Relaxed structures: P63/mmc InSe(0001) on Fd-3m Si(110)

6 cells of InSe(0001) on 4 of Si(110), with [11-20] along [1-10]; the film is strained by +3.9% and −4.6% in the plane and +0.2% along its normal. The learned potential PET-MAD placed the film on the substrate, for up to three pairs of terminations. DFT then relaxed up to 6 Å on each side of the interface, with the rest of the substrate held and the rest of the film rigid, and the same atoms of each slab alone.

The interface (8 H, 36 In, 36 Se and 96 Si atoms), relaxed in r2SCAN+rVV10:
176
Lattice="3.8403 0 0 0 21.724 0 0 0 60.48" pbc="T T F"
H 0.008 2.223 6.967
H 1.932 4.58 6.967
H 0.008 7.654 6.967
H 1.932 10.011 6.967
H 0.008 13.085 6.967
H 1.932 15.442 6.967
H 0.008 18.516 6.967
H 1.932 20.873 6.967
Si 1.927 0.02 8.182
Si 0.008 1.355 8.183
Si 1.927 5.451 8.182
Si 0.008 6.786 8.183
Si 1.927 10.882 8.182
Si 0.008 12.217 8.183
Si 1.927 16.313 8.182
Si 0.008 17.648 8.183
Si 0.006 2.723 10.083
Si 1.927 4.077 10.082
Si 0.006 8.154 10.083
Si 1.927 9.508 10.082
Si 0.006 13.585 10.083
Si 1.927 14.939 10.082
Si 0.006 19.016 10.083
Si 1.927 20.37 10.082
Si 1.922 0.004 11.997
Si 0.004 1.359 11.995
Si 1.922 5.435 11.997
Si 0.004 6.79 11.995
Si 1.922 10.866 11.997
Si 0.004 12.221 11.995
Si 1.922 16.297 11.997
Si 0.004 17.652 11.995
Si 0 2.715 13.91
Si 1.92 4.073 13.91
Si 0 8.146 13.91
Si 1.92 9.504 13.91
Si 0 13.578 13.91
Si 1.92 14.935 13.91
Si 0 19.009 13.91
Si 1.92 20.366 13.91
Si 1.92 0 15.83
Si 0 1.358 15.83
Si 1.92 5.431 15.83
Si 0 6.789 15.83
Si 1.92 10.862 15.83
Si 0 12.22 15.83
Si 1.92 16.293 15.83
Si 0 17.651 15.83
Si 0 2.715 17.75
Si 1.92 4.073 17.75
Si 0 8.146 17.75
Si 1.92 9.504 17.75
Si 0 13.578 17.75
Si 1.92 14.935 17.75
Si 0 19.009 17.75
Si 1.92 20.366 17.75
Si 1.92 0 19.67
Si 0 1.358 19.67
Si 1.92 5.431 19.67
Si 0 6.789 19.67
Si 1.92 10.862 19.67
Si 0 12.22 19.67
Si 1.92 16.293 19.67
Si 0 17.651 19.67
Si 0 2.715 21.59
Si 1.92 4.073 21.59
Si 0 8.146 21.59
Si 1.92 9.504 21.59
Si 0 13.578 21.59
Si 1.92 14.935 21.59
Si 0 19.009 21.59
Si 1.92 20.366 21.59
Si 1.92 0 23.511
Si 0 1.358 23.511
Si 1.92 5.431 23.511
Si 0 6.789 23.511
Si 1.92 10.862 23.511
Si 0 12.22 23.511
Si 1.92 16.293 23.511
Si 0 17.651 23.511
Si 3.838 2.758 25.409
Si 3.838 8.119 25.446
Si 1.918 9.467 25.402
Si 3.838 13.599 25.43
Si 3.838 18.978 25.444
Si 1.918 20.325 25.405
Si 1.918 4.11 25.467
Si 1.918 14.956 25.455
Si 1.916 0.066 27.21
Si 1.917 10.907 27.232
Si 3.836 1.381 27.284
Si 3.837 12.229 27.323
Si 1.917 5.436 27.446
Si 3.837 6.782 27.398
Si 1.917 16.275 27.444
Si 3.837 17.624 27.383
Si 1.916 9.601 29.146
Si 1.916 14.645 29.137
Si 3.837 19.196 29.11
Si 1.916 20.507 29.131
Si 1.915 3.875 29.212
Si 3.837 8.279 29.201
Si 3.835 2.565 29.278
Si 3.836 13.332 29.386
Se 1.914 -0.002 31.117
Se 1.916 10.794 31.129
Se 3.833 7.546 31.386
Se 3.834 18.413 31.388
Se 1.915 4.306 31.528
Se 1.916 15.062 31.488
In 3.834 2.037 31.975
In 3.835 12.553 32.221
In 1.913 19.731 32.738
In 3.836 16.175 32.813
In 1.912 8.89 33.006
In 3.834 5.522 33.17
In 1.913 12.266 35.042
In 3.832 1.609 35.162
In 3.833 8.825 35.287
In 1.913 5.246 35.373
In 3.833 16.021 35.534
In 1.912 19.702 35.482
Se 1.913 0.281 36.61
Se 3.833 3.902 36.61
Se 1.913 7.523 36.61
Se 3.833 11.143 36.61
Se 1.913 14.764 36.61
Se 3.833 18.385 36.61
Se 3.837 1.584 39.745
Se 1.917 5.205 39.745
Se 3.837 8.825 39.745
Se 1.917 12.446 39.745
Se 3.837 16.067 39.745
Se 1.917 19.687 39.745
In 1.917 0.307 41.02
In 3.837 3.928 41.02
In 1.917 7.549 41.02
In 3.837 11.169 41.02
In 1.917 14.79 41.02
In 3.837 18.411 41.02
In 1.916 0.313 43.811
In 3.836 3.934 43.811
In 1.916 7.554 43.811
In 3.836 11.175 43.811
In 1.916 14.796 43.811
In 3.836 18.416 43.811
Se 3.837 1.588 45.085
Se 1.917 5.209 45.085
Se 3.837 8.829 45.085
Se 1.917 12.45 45.085
Se 3.837 16.071 45.085
Se 1.917 19.691 45.085
Se 1.913 0.287 48.223
Se 3.833 3.908 48.223
Se 1.913 7.528 48.223
Se 3.833 11.149 48.223
Se 1.913 14.77 48.223
Se 3.833 18.39 48.223
In 3.833 1.564 49.495
In 1.913 5.184 49.495
In 3.833 8.805 49.495
In 1.913 12.426 49.495
In 3.833 16.046 49.495
In 1.913 19.667 49.495
In 0.001 1.551 52.283
In 1.921 5.171 52.283
In 0.001 8.792 52.283
In 1.921 12.413 52.283
In 0.001 16.033 52.283
In 1.921 19.654 52.283
Se 1.92 0.278 53.558
Se 0 3.898 53.558
Se 1.92 7.519 53.558
Se 0 11.14 53.558
Se 1.92 14.76 53.558
Se 0 18.381 53.558

The strained slab of P63/mmc InSe(0001) alone (36 In and 36 Se atoms), relaxed in r2SCAN+rVV10:
72
Lattice="3.8403 0 0 0 21.724 0 0 0 35.84" pbc="T T F"
Se 1.908 0.295 6.778
Se 3.827 3.915 6.778
Se 1.907 7.536 6.779
Se 3.826 11.157 6.777
Se 1.908 14.777 6.777
Se 3.829 18.398 6.778
In 3.828 1.569 8.052
In 1.907 5.189 8.052
In 3.828 8.81 8.052
In 1.906 12.431 8.052
In 3.829 16.051 8.052
In 1.909 19.673 8.052
In 3.82 1.586 10.843
In 1.899 5.206 10.844
In 3.821 8.827 10.844
In 1.901 12.448 10.845
In 3.82 16.068 10.844
In 1.9 19.689 10.844
Se 1.901 0.306 12.114
Se 3.821 3.927 12.114
Se 1.901 7.548 12.114
Se 3.821 11.168 12.114
Se 1.901 14.789 12.114
Se 3.821 18.41 12.114
Se 3.825 1.609 15.25
Se 1.905 5.23 15.25
Se 3.825 8.851 15.25
Se 1.905 12.471 15.25
Se 3.825 16.092 15.25
Se 1.905 19.712 15.25
In 1.905 0.333 16.524
In 3.825 3.953 16.524
In 1.905 7.574 16.524
In 3.825 11.194 16.524
In 1.905 14.815 16.524
In 3.825 18.436 16.524
In 1.904 0.338 19.315
In 3.824 3.959 19.315
In 1.904 7.58 19.315
In 3.824 11.2 19.315
In 1.904 14.821 19.315
In 3.824 18.442 19.315
Se 3.825 1.613 20.589
Se 1.905 5.234 20.589
Se 3.825 8.854 20.589
Se 1.905 12.475 20.589
Se 3.825 16.096 20.589
Se 1.905 19.716 20.589
Se 1.901 0.312 23.727
Se 3.821 3.933 23.727
Se 1.901 7.553 23.727
Se 3.821 11.174 23.727
Se 1.901 14.795 23.727
Se 3.821 18.415 23.727
In 3.821 1.589 24.999
In 1.901 5.209 24.999
In 3.821 8.83 24.999
In 1.901 12.451 24.999
In 3.821 16.071 24.999
In 1.901 19.692 24.999
In 3.829 1.576 27.788
In 1.909 5.196 27.788
In 3.829 8.817 27.788
In 1.909 12.438 27.788
In 3.829 16.058 27.788
In 1.909 19.679 27.788
Se 1.908 0.303 29.063
Se 3.828 3.924 29.063
Se 1.908 7.544 29.063
Se 3.828 11.165 29.063
Se 1.908 14.785 29.063
Se 3.828 18.406 29.063
